Crystal record: Fr2MoAgBr6 (Fm-3m)

The starting structure is a guess, made by putting other elements into another crystal's structure, with its cell estimated from like compounds, by learned potentials and a fit to DFT's volumes.

We optimised the atoms and lattice with plane-wave HSE06 in our DFT code, keeping the symmetry. We then ran PBEsol+SOC (VASP) on the result. For comparison we relaxed it with r2SCAN (our DFT code).

Computing times, on virtual CPUs of a shared AMD EPYC server
Method | k-points | One run
HSE06 (our DFT code) | 4×4×4 | 39 s on 8 CPUs
HSE06 (VASP) | 2×2×2 | not given
r2SCAN (our DFT code) | 4×4×4 | 50 s on 1 CPU
PBEsol+SOC (VASP) | 4×4×4 | not given
r2SCAN (our DFT code, second run) | 4×4×4 | 51 s on 1 CPU
r2SCANh (our DFT code) | 2×2×2 | 70 s on 2 CPUs
One run is the wall time to compute the 10-atom cell from scratch, at fixed geometry with those k-points, plus any analysis of its bands, orbitals and charges, which differs between methods. Semilocal runs correct the energies, forces and stresses of HSE06 (VASP) and r2SCANh (our DFT code) for a coarse k-mesh, and a single run's time leaves them out.

The formation energy's elemental references include the Br2 molecule. Bulk Fr2MoAgBr6 was computed with parallel spins. At its relaxed geometry under PBEsol, the lower of two antiparallel starts ends within 15 meV per magnetic atom, so the true order is left open.

Property | Method and value
Band gap (eV) | HSE06 gives 2.09, r2SCAN gives 1.21, PBEsol+SOC gives 0.23
Formation energy (eV/atom) | HSE06 gives −1.240, r2SCAN gives −1.355
Spin moment per atom (μB) | HSE06 gives 0.30, r2SCAN gives 0.30, PBEsol+SOC gives 0.30
Volume per atom (Å³) | HSE06 gives 33.74, r2SCAN gives 33.14
Harmonic-mean electron mass (m_e) | r2SCAN gives 0.380

In HSE06 the valence edge is mainly Mo d and Br p; the conduction edge is mainly Mo d and Ag s.

At 0 K, HSE06 finds no imaginary vibration at the zone centre.

data_Fr2MoAgBr6
_symmetry_space_group_name_H-M 'Fm-3m'
_symmetry_Int_Tables_number 225
_cell_length_a 11.051
_cell_length_b 11.051
_cell_length_c 11.051
_cell_angle_alpha 90
_cell_angle_beta 90
_cell_angle_gamma 90
loop_
_atom_site_label
_atom_site_fract_x
_atom_site_fract_y
_atom_site_fract_z
Br1 0 0 0.2633
Mo1 0 0 0.5
Ag1 0 0 0
Fr1 0.25 0.25 0.25